Relaxed surfaces of LaP (Fm-3m)

Miller indices refer to the conventional cell with roughly a = 6.0 Å. A slab's termination, or an adsorbate's site, needn't be the most stable one. Unless it was free, the lattice is the bulk crystal's, which may come from another functional.

A (100) slab (3 La and 3 P atoms), relaxed in r2SCAN:
6
Lattice="4.2944 0 0 0 4.2944 0 0 0 21.7131" pbc="T T F"
La 0 0 7.905
P 2.147 2.147 7.871
P 0 0 10.857
La 2.147 2.147 10.857
La 0 0 13.808
P 2.147 2.147 13.842

A (100) slab with H added as an adsorbate (1 H, 6 La and 6 P atoms, net moment 0.3 μB), relaxed in r2SCAN with the first 8 atoms held:
13
Lattice="4.2944 4.2944 0 -4.2944 4.2944 0 0 0 21.7131" pbc="T T F"
P -2.147 2.147 6.621
P 2.147 2.147 6.621
La 0 0 6.655
La 0 4.294 6.655
P 0 0 9.607
La -2.147 2.147 9.607
La 2.147 2.147 9.607
P 0 4.294 9.607
La -0.056 4.318 12.499
La 4.24 4.268 12.501
P 2.038 2.144 12.68
P 2.09 6.441 12.663
H -1.256 6.453 13.736

A (100) slab with CO added as an adsorbate (1 C, 6 La, 1 O and 6 P atoms), relaxed in r2SCAN with the first 8 atoms held:
14
Lattice="4.2944 4.2944 0 -4.2944 4.2944 0 0 0 21.7131" pbc="T T F"
P -2.147 2.147 6.621
P 2.147 2.147 6.621
La 0 0 6.655
La 0 4.294 6.655
P 0 0 9.607
La -2.147 2.147 9.607
La 2.147 2.147 9.607
P 0 4.294 9.607
La 0 0.013 12.617
La 0 4.304 12.57
P -2.139 6.41 12.586
P 2.138 6.409 12.585
C 0.006 1.763 14.742
O 0.006 2.656 15.459

A (100) slab with CO added as an adsorbate (1 C, 6 La, 1 O and 6 P atoms), relaxed in r2SCAN with the first 8 atoms held:
14
Lattice="4.2944 4.2944 0 -4.2944 4.2944 0 0 0 21.7131" pbc="T T F"
P -2.147 2.147 6.621
P 2.147 2.147 6.621
La 0 0 6.655
La 0 4.294 6.655
P 0 0 9.607
La -2.147 2.147 9.607
La 2.147 2.147 9.607
P 0 4.294 9.607
La -0.002 4.294 12.55
La 0.001 0.001 12.585
P 2.136 2.147 12.595
P 2.131 6.435 12.587
O 3.943 3.961 15.528
C 3.178 3.218 15.912
